Relaxed surfaces of MgO2H2 (P-3m1)

Miller indices refer to the conventional cell with roughly a = 3.1 Å, c = 4.6 Å. A slab's termination, or an adsorbate's site, needn't be the most stable one. Unless it was free, the lattice is the bulk crystal's, which may come from another functional.

A (0001) slab (6 H, 3 Mg and 6 O atoms), relaxed in r2SCAN+rVV10:
15
Lattice="3.1342 0 0 -1.5671 2.7143 0 0 0 27.5398" pbc="T T F"
H 1.567 0.905 7.169
O 1.567 0.905 8.125
Mg 0 0 9.153
O 0 1.81 10.194
H 0 1.81 11.155
H 1.567 0.905 11.771
O 1.567 0.905 12.732
Mg 0 0 13.77
O 0 1.81 14.807
H 0 1.81 15.769
H 1.567 0.905 16.385
O 1.567 0.905 17.346
Mg 0 0 18.386
O 0 1.81 19.415
H 0 1.81 20.371
